Relaxed structures: amorphous Zr62W38

A learned potential made each cell by melting and quenching, and DFT then relaxed it at 0 K.

A cell of the glass, with its volume free (38 W and 62 Zr atoms), relaxed in r2SCAN:
100
Lattice="12.6962 0 0 0 12.6962 0 0 0 12.6962" pbc="T T T"
Zr 11.09 0.709 0.156
Zr 12.013 9.052 0.215
W 9.627 10.794 0.543
Zr 2.148 4.176 0.634
Zr 4.431 9.357 0.725
Zr 6.409 1.455 0.825
Zr 10.435 5.926 0.879
Zr 1.397 1.166 1.086
Zr 8.838 3.059 1.091
Zr 11.857 3.471 1.054
W 8.632 8.434 1.21
W 6.951 11.22 1.19
Zr 1.549 10.7 1.31
Zr 1.808 7.619 1.5
W 7.61 5.912 1.576
Zr 4.609 6.09 1.698
Zr 4.178 12.309 1.73
W 8.977 0.273 2.141
Zr 3.907 2.466 2.45
W 6.467 8.276 2.485
Zr 11.574 11.587 2.624
W 6.484 3.867 2.698
Zr 11.111 8.566 2.82
Zr 0.005 5.787 3.161
W 0.923 3.16 3.293
Zr 8.41 10.429 3.519
Zr 11.169 1.79 3.633
Zr 6.487 0.322 3.748
Zr 9.722 4.584 3.74
W 5.417 10.409 3.657
W 2.946 10.525 3.696
Zr 1.541 0.307 3.802
Zr 3.843 7.872 3.829
W 8.197 2.278 4.001
Zr 2.929 4.889 4.101
Zr 8.791 7.371 4.09
W 6.23 5.975 4.158
Zr 0.836 9.174 4.319
Zr 5.018 2.936 5.187
W 6.368 8.488 5.236
Zr 11.198 10.444 5.436
Zr 4.181 12.515 5.647
Zr 9.217 12.596 5.642
W 7.468 4.168 5.719
Zr 12.485 4.007 5.832
Zr 2.163 2.146 5.929
Zr 11.361 7.529 5.893
Zr 1.595 6.678 5.993
W 6.572 11.129 6.105
W 8.631 9.583 6.236
W 9.67 2.673 6.26
Zr 1.419 11.506 6.381
Zr 3.685 9.452 6.458
Zr 4.685 6.352 6.561
Zr 11.974 1.035 6.753
Zr 10.049 5.36 6.984
Zr 7.636 6.613 6.979
Zr 6.844 1.338 7.057
W 2.745 4.522 7.438
W 0.672 8.898 7.355
W 5.367 3.73 7.724
Zr 6.323 8.9 8.077
Zr 11.481 11.207 8.272
W 3.688 1.819 8.402
W 0.974 2.77 8.502
W 11.012 3.298 8.53
W 9.402 1.141 8.58
Zr 0.194 5.611 8.557
Zr 9.682 8.539 8.566
Zr 7.992 11.451 8.596
Zr 4.683 11.803 8.655
W 1.519 0.161 8.791
Zr 8.095 3.881 8.814
Zr 2.606 7.282 9.063
W 2.03 10.262 9.092
Zr 5.388 5.768 9.662
W 11.653 1.076 9.93
Zr 12.337 8.56 9.891
W 7.629 7.015 9.994
Zr 5.954 1.99 10.163
Zr 2.847 4.156 10.297
Zr 10.435 5.575 10.278
Zr 4.649 9.115 10.397
W 10.212 10.927 10.644
W 12.53 3.629 10.945
W 1.406 1.594 11.041
W 9.837 2.896 11.095
Zr 0.188 11.455 11.239
Zr 7.512 9.878 11.277
Zr 8.415 0.309 11.39
Zr 3.114 11.833 11.358
Zr 9.701 7.998 11.562
W 1.994 9.03 11.619
W 8.024 4.995 11.656
Zr 0.603 6.28 11.702
W 5.749 12.004 11.708
W 3.589 6.731 11.855
W 3.832 1.818 12.181
W 6.339 7.308 12.24
Zr 5.368 4.182 12.476

A cell of the glass, with its volume free (38 W and 62 Zr atoms), relaxed in r2SCAN:
100
Lattice="12.7059 0 0 0 12.7059 0 0 0 12.7059" pbc="T T T"
Zr 7.107 2.39 0.06
W 12.703 5.243 0.399
W 12.284 9.684 0.423
Zr 2.631 7.003 0.739
W 9.739 1.71 0.823
Zr 7.689 5.545 0.959
Zr 2.402 3.791 1.276
W 5.112 4.658 1.329
W 9.733 9.35 1.291
W 5.536 7.366 1.414
Zr 6.551 10.256 1.397
W 4.682 2.004 1.747
Zr 12.451 2.094 1.679
W 12.043 7.337 1.826
Zr 10.486 12.072 1.902
W 3.893 9.563 2.196
Zr 0.964 11.696 2.161
Zr 7.255 0.291 2.269
W 4.119 12.246 2.317
Zr 10.836 4.696 2.425
W 7.603 8.262 2.68
Zr 1.383 8.808 2.776
Zr 7.408 3.135 2.961
W 1.252 5.481 3.128
W 11.325 9.477 3.218
W 3.661 6.61 3.322
W 10.241 2.12 3.437
Zr 2.233 1.562 3.518
Zr 9.593 7.055 3.722
Zr 6.656 5.812 3.945
Zr 4.114 3.98 3.995
W 5.346 8.551 4.116
Zr 9.019 10.589 4.185
Zr 11.966 0.327 4.432
Zr 6.12 11.122 4.467
Zr 5.173 1.228 4.749
Zr 12.286 6.978 4.708
Zr 2.929 11.539 4.813
Zr 12.692 3.529 4.86
Zr 8.315 0.922 5.054
Zr 9.332 4.128 5.235
Zr 2.663 8.568 5.326
Zr 0.021 10.399 5.401
W 6.45 3.438 5.745
Zr 7.449 8.153 5.917
Zr 1.838 5.709 6.171
Zr 4.773 6.367 6.179
Zr 10.33 8.697 6.38
Zr 3.074 2.776 6.463
W 11.007 2.314 6.572
W 10.191 12.58 6.755
Zr 0.889 0.597 6.923
Zr 5.06 9.754 6.993
W 8.379 10.776 6.976
W 0.346 8.292 7.224
Zr 11.184 5.697 7.339
Zr 7.442 5.319 7.358
W 3.639 12.639 7.43
W 2.022 10.556 7.453
Zr 6.408 12.593 7.567
Zr 8.451 2.19 7.953
W 3.02 7.965 8.054
Zr 5.373 2.603 8.264
Zr 0.543 3.672 8.319
Zr 11.603 10.804 8.338
Zr 3.737 5.073 8.892
Zr 8.692 8.899 8.879
Zr 11.575 1.041 9.062
W 1.041 6.512 9.052
W 10.298 3.675 9.19
W 2.422 2.029 9.31
Zr 5.758 7.539 9.289
W 9.031 12.16 9.339
W 11.397 7.878 9.387
Zr 3.848 10.271 9.703
Zr 9.035 6.244 9.817
W 1.513 12.401 9.752
W 4.215 0.318 9.963
Zr 0.906 9.534 9.968
W 6.788 1.039 10.234
Zr 6.671 10.724 10.214
Zr 7.146 4.144 10.342
W 11.79 5.335 10.413
W 3.013 7.572 10.69
W 9.405 1.708 10.788
Zr 10.292 9.882 11.106
Zr 2.004 4.811 11.172
Zr 12.569 2.627 11.368
Zr 4.423 2.842 11.435
W 4.903 5.921 11.715
W 0.373 7.478 11.7
Zr 7.434 8.125 11.943
Zr 11.979 12.307 11.85
W 4.819 8.876 12.068
Zr 9.864 4.083 12.177
Zr 8.426 12.116 12.246
Zr 10.304 7.041 12.547
Zr 2.402 10.255 12.537
Zr 5.173 12.38 12.474
Zr 2.285 0.91 12.644

A cell of the glass, with its volume free (38 W and 62 Zr atoms), relaxed in r2SCAN:
100
Lattice="12.7035 0 0 0 12.7035 0 0 0 12.7035" pbc="T T T"
Zr 5.634 10.314 0.102
W 11.483 10.981 0.051
Zr 3.142 8.722 0.377
W 11.322 6.693 0.523
W 11.311 2.56 0.709
W 0.208 8.852 0.804
Zr 1.65 11.365 0.77
Zr 7.921 3.169 0.91
Zr 1.898 1.72 1.141
W 5.894 7.569 1.09
W 10.228 8.904 1.516
W 8.233 6.263 1.731
W 12.028 0.38 1.798
Zr 1.235 6.4 1.881
Zr 7.251 12.34 2.02
W 5.737 5.011 2.073
Zr 4.091 12.24 2.08
Zr 10.648 4.739 2.35
W 9.853 11.497 2.335
Zr 7.75 9.344 2.611
Zr 2.995 4.193 2.665
W 3.96 6.966 2.783
Zr 9.588 1.771 2.948
Zr 5.69 2.277 2.906
W 12.228 10.623 2.892
W 4.916 9.558 2.969
Zr 2.101 9.36 3.279
Zr 12.674 2.596 3.55
Zr 12 7.889 3.48
W 7.82 4.395 3.636
W 1.312 12.409 3.575
Zr 2.985 1.714 4.103
Zr 6.457 7.096 4.22
Zr 9.47 6.857 4.319
W 5.601 12.68 4.454
W 2.347 6.277 4.695
Zr 8.41 12.333 4.822
Zr 12.353 5.305 4.867
Zr 11.308 0.135 4.956
W 9.934 3.773 4.996
Zr 10.168 9.779 5
Zr 4.977 4.507 5.183
W 7.167 2.414 5.267
Zr 6.394 10.313 5.445
Zr 3.914 8.471 5.606
W 1.983 3.918 5.655
Zr 3.456 11.51 5.655
Zr 0.51 10.835 5.892
W 4.689 1.589 6.241
Zr 0.63 7.99 6.196
Zr 1.237 1.204 6.362
Zr 8.037 5.258 6.483
Zr 7.998 8.286 6.819
Zr 9.208 1.746 6.965
W 6.614 0.279 7.216
Zr 11.666 3.32 7.179
Zr 10.665 6.701 7.404
W 0.8 5.275 7.54
Zr 3.215 6.423 7.521
Zr 8.966 11.346 7.626
Zr 6.556 3.346 7.944
W 6.005 6.734 7.925
Zr 3.188 3.212 8.004
W 2.066 9.596 8.038
Zr 4.963 9.573 8.147
Zr 11.47 9.665 8.254
Zr 11.959 0.073 8.479
W 9.243 4.005 8.848
Zr 2.484 12.585 8.894
W 0.542 7.587 9.023
W 0.726 2.675 9.308
W 7.855 6.018 9.608
Zr 8.473 8.969 9.648
Zr 8.212 0.83 9.672
Zr 5.097 1.502 9.662
Zr 6.325 11.395 9.798
Zr 4.911 4.905 9.949
Zr 11.692 5.31 9.928
W 1.941 5.129 9.99
Zr 3.15 7.864 10.139
W 10.455 11.389 10.339
Zr 10.78 2.411 10.357
W 3.667 10.591 10.566
Zr 0.808 10.134 10.72
W 7.439 3.303 10.803
Zr 5.879 7.935 10.762
W 2.68 2.648 10.939
Zr 10.94 8.365 11.082
Zr 0.246 0.63 11.509
W 3.424 0.203 11.698
W 0.91 7.011 11.685
Zr 9.593 4.955 11.934
W 6.671 5.427 12.173
Zr 6.347 0.515 12.269
Zr 8.577 10.61 12.266
Zr 0.492 4.135 12.391
W 8.306 7.787 12.352
Zr 9.652 0.649 12.565
Zr 4.903 3.007 12.621
Zr 3.569 5.691 12.599

A cell of the glass, with its volume free (38 W and 62 Zr atoms), relaxed in r2SCAN:
100
Lattice="12.6876 0 0 0 12.6876 0 0 0 12.6876" pbc="T T T"
Zr 11.054 3.184 0.055
W 6.727 8.334 0.119
Zr 1.831 7.866 0.228
W 12.159 0.618 0.343
Zr 4.038 3.248 0.34
Zr 11.365 8.677 0.292
W 0.468 10.768 0.277
Zr 7.705 3.153 0.625
W 0.89 5.091 0.71
Zr 4.154 9.844 0.795
Zr 2.35 0.125 0.903
Zr 10.318 5.709 1.138
W 4.601 6.617 1.13
Zr 7.01 11.186 1.116
Zr 10.329 11.342 1.831
Zr 5.209 1.112 2.028
Zr 1.088 2.566 2.014
Zr 8.948 8.556 2.024
W 5.747 4.197 2.35
W 7.398 6.162 2.314
W 2.704 5.309 2.456
W 10.815 1.779 2.563
W 6.044 8.542 2.673
Zr 1.253 10.112 2.736
Zr 0.016 7.14 2.8
W 8.937 3.861 2.94
W 12.641 12.495 2.867
Zr 8.12 0.907 2.966
Zr 3.232 8.033 3.295
Zr 4.797 10.954 3.385
Zr 11.983 4.365 3.636
W 9.864 6.303 3.936
Zr 3.498 3.096 3.978
Zr 2.486 0.154 4.152
Zr 7.806 10.924 4.264
Zr 5.042 5.978 4.35
Zr 10.839 9.27 4.359
W 10.349 12.685 4.567
Zr 7.706 8.045 4.729
Zr 6.613 2.703 4.78
W 1.734 5.484 4.831
W 9.839 2.67 5.013
Zr 0.194 1.712 5.062
Zr 1.09 8.425 5.359
W 5.224 8.84 5.428
Zr 5.313 0.154 5.532
Zr 7.757 5.143 5.494
Zr 12.671 11.32 5.631
W 11.733 6.543 5.693
Zr 3.362 10.555 6.118
W 8.161 0.542 6.162
Zr 9.621 10.836 6.715
Zr 0.35 3.941 6.84
W 10.228 4.616 6.77
Zr 3.17 2.084 6.873
Zr 3.273 6.823 6.917
Zr 9.183 7.645 6.952
Zr 5.255 4.23 7.204
W 6.112 7.133 7.153
W 11.65 8.963 7.268
Zr 6.671 10.446 7.344
W 1.748 12.671 7.288
Zr 10.798 1.335 7.39
W 8.36 2.837 7.54
Zr 0.459 6.689 8.084
Zr 1.724 9.713 8.145
Zr 6.189 1.344 8.275
Zr 11.867 11.568 8.619
W 4.592 8.902 8.658
Zr 4.202 11.864 8.746
W 0.726 1.791 8.797
Zr 7.856 5.207 8.817
Zr 2.41 4.485 9.086
Zr 10.49 6.569 9.272
Zr 11.26 3.733 9.38
W 4.925 6.057 9.373
Zr 8.782 12.416 9.387
Zr 9.809 9.481 9.59
Zr 7.2 8.01 9.796
W 2.474 7.381 9.908
Zr 3.615 1.866 10.14
W 5.88 3.598 10.094
W 8.717 2.439 10.212
Zr 0.027 8.971 10.394
W 11.3 1.149 10.47
Zr 1.215 12.398 10.6
Zr 6.135 10.618 10.804
Zr 2.89 10.192 10.972
W 9.184 4.781 11.236
Zr 12.644 5.927 11.199
W 4.616 7.916 11.344
Zr 6.402 1.09 11.426
W 11.053 11.361 11.443
Zr 1.144 2.765 11.582
W 3.224 5.451 11.669
W 9.055 7.315 11.784
Zr 6.465 5.56 11.971
W 8.811 10.013 12.082
W 4.421 12.39 12.1
Zr 9.192 0.546 12.5

A cell of the glass, with its volume free (38 W and 62 Zr atoms), relaxed in r2SCAN:
100
Lattice="12.6805 0 0 0 12.6805 0 0 0 12.6805" pbc="T T T"
Zr 12.347 8.044 0.235
Zr 9.298 7.979 0.327
Zr 2.027 3.476 0.496
Zr 12.069 2.331 0.618
Zr 0.363 11.765 0.834
Zr 8.179 10.967 0.858
Zr 10.075 0.414 1.072
Zr 6.08 8.785 1.128
Zr 3.537 10.998 1.075
W 9.068 3.316 1.152
Zr 4.664 1.013 1.27
Zr 11.682 5.015 1.404
Zr 1.829 6.313 1.72
W 4.647 6.267 1.669
Zr 6.281 3.831 1.98
W 10.736 10.166 2.034
W 9.183 5.745 2.219
Zr 0.97 9.396 2.492
Zr 1.733 1.19 2.725
W 8.677 8.816 2.874
Zr 6.034 11.205 3.043
Zr 3.67 3.652 3.07
W 6.967 6.778 3.121
Zr 7.599 1.518 3.162
W 10.541 2.513 3.247
Zr 11.553 7.399 3.194
Zr 3.963 8.729 3.421
Zr 0.684 3.905 3.488
W 2.433 11.342 3.556
Zr 12.058 12.212 3.584
Zr 8.954 11.755 4.103
Zr 4.422 0.64 4.199
W 4.82 5.923 4.213
Zr 8.056 4.376 4.38
Zr 1.918 6.44 4.622
W 10.991 4.68 4.667
W 9.186 7.059 4.838
Zr 10.649 9.633 5.114
W 12.407 2.024 5.165
Zr 7.062 9.292 5.245
Zr 1.272 9.378 5.525
Zr 5.804 2.882 5.584
Zr 2.588 2.823 5.733
W 6.744 12.649 5.83
Zr 1.768 12.465 5.909
Zr 9.007 1.981 6.02
W 11.731 7.051 6.017
W 3.945 7.939 6.147
Zr 4.287 10.739 6.122
Zr 6.807 6.445 6.443
Zr 11.296 12.507 6.481
W 0.433 4.733 6.623
W 9.514 5.274 6.801
Zr 3.944 5.288 6.863
W 4.602 0.708 7.123
W 11.324 3.047 7.274
W 1.476 7.049 7.37
Zr 8.656 11.432 7.442
Zr 9.26 8.273 7.58
W 7.156 4.073 7.717
Zr 12.158 9.066 8.02
Zr 0.981 1.826 8.137
Zr 5.959 8.675 8.128
W 2.457 9.446 8.206
W 0.326 11.673 8.37
Zr 7.307 1.522 8.625
W 10.444 1.101 8.819
Zr 4.478 2.877 8.837
Zr 11.566 6.063 8.807
Zr 5.987 11.512 8.784
W 9.466 3.702 9.004
W 3.759 7.291 9.07
Zr 2.759 12.373 9.111
Zr 2.028 4.83 9.191
W 10.76 11.008 9.412
Zr 8.299 6.383 9.542
W 5.549 5.339 9.607
W 1.237 7.673 10.097
Zr 12.149 3.36 10.268
W 11.073 8.265 10.534
Zr 8.227 9.58 10.5
Zr 4.02 10.146 10.532
W 2.177 2.348 10.695
W 7.338 3.657 10.657
Zr 8.709 12.358 10.708
W 4.97 0.614 10.783
Zr 12.291 0.419 10.923
Zr 0.89 10.339 10.896
Zr 5.827 7.797 11.015
W 9.693 2.245 11.263
W 0.469 5.662 11.529
Zr 10.14 5.21 11.634
Zr 3.466 5.758 11.666
W 2.644 0.313 12.022
Zr 4.793 3.278 11.974
W 10.743 10.474 11.992
W 5.951 11.281 12.071
Zr 7.187 1.385 12.6
Zr 7.126 5.697 12.6
Zr 2.82 8.376 12.616

A cell of the glass, with its volume free (38 W and 62 Zr atoms), relaxed in r2SCAN:
100
Lattice="12.6892 0 0 0 12.6892 0 0 0 12.6892" pbc="T T T"
W 2.754 12.151 0.044
Zr 5.918 3.086 0.095
Zr 2.899 7.13 0.152
Zr 0.122 7.872 0.219
Zr 5.942 0.132 0.327
Zr 5.925 6.062 0.415
Zr 9.313 11.873 0.427
Zr 4.669 9.985 0.569
Zr 9.895 8.955 0.839
Zr 3.095 4.314 1.115
W 0.382 4.944 1.301
W 6.884 8.442 1.307
Zr 11.271 0.873 1.525
Zr 10.471 3.855 1.496
W 8.689 6.45 1.46
W 3.226 1.586 1.72
Zr 1.997 9.64 1.821
W 8.394 1.313 2.132
W 7.742 3.836 2.123
W 7.378 10.965 2.073
W 1.297 12.544 2.27
W 11.237 6.886 2.36
W 4.29 7.85 2.634
W 0.591 2.454 2.798
Zr 3.743 11.472 3.046
Zr 1.491 6.888 3.089
Zr 12.151 9.986 3.177
Zr 5.864 0.698 3.297
Zr 6.689 6.338 3.419
Zr 5.128 3.481 3.508
Zr 9.684 11.907 3.615
Zr 8.973 8.772 3.751
W 10.66 2.477 3.948
W 2.252 4.076 3.873
W 12.317 4.757 3.854
Zr 9.394 5.311 4.025
Zr 6.041 9.787 3.961
W 4.018 5.921 4.473
Zr 12.426 0.187 4.595
W 8.043 2.601 4.561
Zr 2.87 1.247 4.689
Zr 11.673 7.429 5.015
Zr 3.015 8.737 5.006
W 1.761 11.224 5.067
Zr 7.542 12.278 5.496
Zr 5.825 7.729 5.858
W 10.233 1.098 6.016
W 5.602 1.811 5.988
Zr 10.727 10.272 6.118
Zr 4.465 11.445 6.105
Zr 0.602 2.85 6.237
W 3.666 3.726 6.178
Zr 1.366 5.868 6.248
Zr 10.687 4.471 6.332
Zr 8.867 7.164 6.323
Zr 6.788 4.784 6.36
W 7.877 9.716 6.544
Zr 0.835 9.328 6.864
W 8.104 2.237 7.056
Zr 0.14 12.628 7.605
W 11.651 7.229 7.681
Zr 4.242 6.125 7.809
Zr 3.111 1.226 7.919
Zr 4.162 9.096 8.093
Zr 6.211 0.117 8.18
Zr 9.41 12.08 8.151
W 2.445 11.138 8.348
Zr 10.894 2.35 8.389
W 6.872 7.228 8.442
Zr 5.339 3.264 8.531
W 9.447 8.683 8.487
W 2.395 4.17 8.578
W 12.461 4.851 8.625
Zr 9.374 5.421 9.051
Zr 7.041 9.984 9.208
Zr 1.723 7.181 9.25
Zr 12.218 10.323 9.35
W 0.724 2.361 9.545
Zr 8.27 2.554 9.806
W 6.759 5.326 10.154
Zr 11.508 7.429 10.292
W 1.479 12.463 10.332
Zr 4.515 11.578 10.408
W 5.868 1.414 10.539
Zr 11.069 0.45 10.726
W 7.83 12.415 10.666
Zr 4.036 5.14 10.835
Zr 5.184 8.085 10.769
Zr 9.832 10.243 10.757
Zr 2.227 9.688 11.046
Zr 3.285 2.086 11.077
Zr 11.083 3.575 11.172
Zr 8.231 7.53 11.198
Zr 1.033 4.96 11.284
W 8.414 4.578 12.073
W 7.187 10.252 12.055
W 8.656 1.848 12.386
W 10.591 6.135 12.419
Zr 0.78 1.87 12.553
Zr 12.589 11.181 12.617
